Relaxed structures from a DFT study of Al(CH3) adsorbed on Al/Rh-terminated RhAl(110)

They can include metastable forms and reference structures, such as a clean host or a free molecule. Learned potentials proposed many of the starting structures, and made any amorphous part.

A slab (Al33CH3Rh32), relaxed in rev-vdW-DF2 with the first 32 atoms held:
69
Lattice="10.3569 0 0 -3.4523 9.7646 0 0 0 25" pbc="T T F"
Rh 0.863 1.221 6
Al 3.452 1.221 6
Rh 6.042 1.221 6
Al 8.631 1.221 6
Al 0 3.662 6
Rh 2.589 3.662 6
Al 5.178 3.662 6
Rh 7.768 3.662 6
Rh -0.863 6.103 6
Al 1.726 6.103 6
Rh 4.315 6.103 6
Al 6.905 6.103 6
Al -1.726 8.544 6
Rh 0.863 8.544 6
Al 3.452 8.544 6
Rh 6.042 8.544 6
Al 0 0 8.114
Rh 2.589 0 8.114
Al 5.178 0 8.114
Rh 7.768 0 8.114
Rh -0.863 2.441 8.114
Al 1.726 2.441 8.114
Rh 4.315 2.441 8.114
Al 6.905 2.441 8.114
Al -1.726 4.882 8.114
Rh 0.863 4.882 8.114
Al 3.452 4.882 8.114
Rh 6.042 4.882 8.114
Rh -2.589 7.324 8.114
Al 0 7.324 8.114
Rh 2.589 7.324 8.114
Al 5.179 7.324 8.114
Rh 0.872 1.21 10.192
Rh 6.032 1.231 10.192
Al 8.631 1.221 10.244
Al -0.005 3.665 10.244
Rh 2.603 3.656 10.192
Rh 7.761 3.665 10.185
Rh -0.868 6.108 10.185
Al 1.726 6.103 10.244
Rh 4.321 6.098 10.185
Rh 0.85 8.549 10.192
Al 3.457 8.54 10.244
Rh 6.048 8.541 10.185
Al 3.452 1.221 10.265
Al 5.185 3.671 10.251
Al 6.905 6.103 10.258
Al -1.733 8.535 10.251
Rh 9.474 2.443 12.244
Rh 0.854 4.9 12.244
Rh 2.598 7.306 12.244
Rh 4.335 9.762 12.244
Rh 2.605 0.022 12.329
Rh 4.3 2.419 12.329
Rh 6.034 4.871 12.266
Rh -2.581 7.335 12.266
Al 1.673 2.478 12.374
Al -1.726 4.882 12.432
Al 5.179 7.324 12.432
Al 1.779 9.727 12.374
Al 0.016 0.01 12.477
Al 6.889 2.431 12.477
Al 3.448 4.864 12.476
Al 0.004 7.342 12.477
Al 3.453 1.221 14.299
C 3.447 1.208 16.252
H 3.901 0.28 16.632
H 2.417 1.257 16.636
H 4.01 2.06 16.662

A slab (Al33CH3Rh32), relaxed in rev-vdW-DF2 with the first 32 atoms held:
69
Lattice="10.3569 0 0 -3.4523 9.7646 0 0 0 25" pbc="T T F"
Rh 0.863 1.221 6
Al 3.452 1.221 6
Rh 6.042 1.221 6
Al 8.631 1.221 6
Al 0 3.662 6
Rh 2.589 3.662 6
Al 5.178 3.662 6
Rh 7.768 3.662 6
Rh -0.863 6.103 6
Al 1.726 6.103 6
Rh 4.315 6.103 6
Al 6.905 6.103 6
Al -1.726 8.544 6
Rh 0.863 8.544 6
Al 3.452 8.544 6
Rh 6.042 8.544 6
Al 0 0 8.114
Rh 2.589 0 8.114
Al 5.178 0 8.114
Rh 7.768 0 8.114
Rh -0.863 2.441 8.114
Al 1.726 2.441 8.114
Rh 4.315 2.441 8.114
Al 6.905 2.441 8.114
Al -1.726 4.882 8.114
Rh 0.863 4.882 8.114
Al 3.452 4.882 8.114
Rh 6.042 4.882 8.114
Rh -2.589 7.324 8.114
Al 0 7.324 8.114
Rh 2.589 7.324 8.114
Al 5.179 7.324 8.114
Rh 0.85 1.226 10.192
Al 3.457 1.217 10.244
Rh 6.048 1.217 10.185
Rh 2.58 3.673 10.192
Al 5.178 3.662 10.244
Rh 7.777 3.651 10.192
Rh -0.85 6.098 10.192
Rh 4.309 6.106 10.185
Al 6.9 6.106 10.244
Al -1.726 8.544 10.244
Rh 0.868 8.539 10.185
Rh 6.036 8.549 10.186
Al 8.624 1.212 10.251
Al 0 3.662 10.265
Al 1.733 6.112 10.251
Al 3.452 8.544 10.258
Rh 4.335 2.439 12.244
Rh 6.022 4.885 12.244
Rh 7.759 7.342 12.244
Rh -0.854 9.747 12.244
Rh 7.776 0.012 12.266
Rh -0.847 2.464 12.329
Rh 0.848 4.861 12.329
Rh 2.581 7.312 12.266
Al 5.178 0 12.432
Al 1.779 2.404 12.374
Al 8.578 4.92 12.375
Al 5.178 7.324 12.432
Al 0.004 0.019 12.477
Al 6.92 2.451 12.476
Al 3.436 4.872 12.477
Al -0.004 7.305 12.476
Al 0.001 3.662 14.299
C 0.023 3.653 16.252
H 0.889 3.077 16.617
H -0.888 3.19 16.66
H 0.106 4.675 16.653
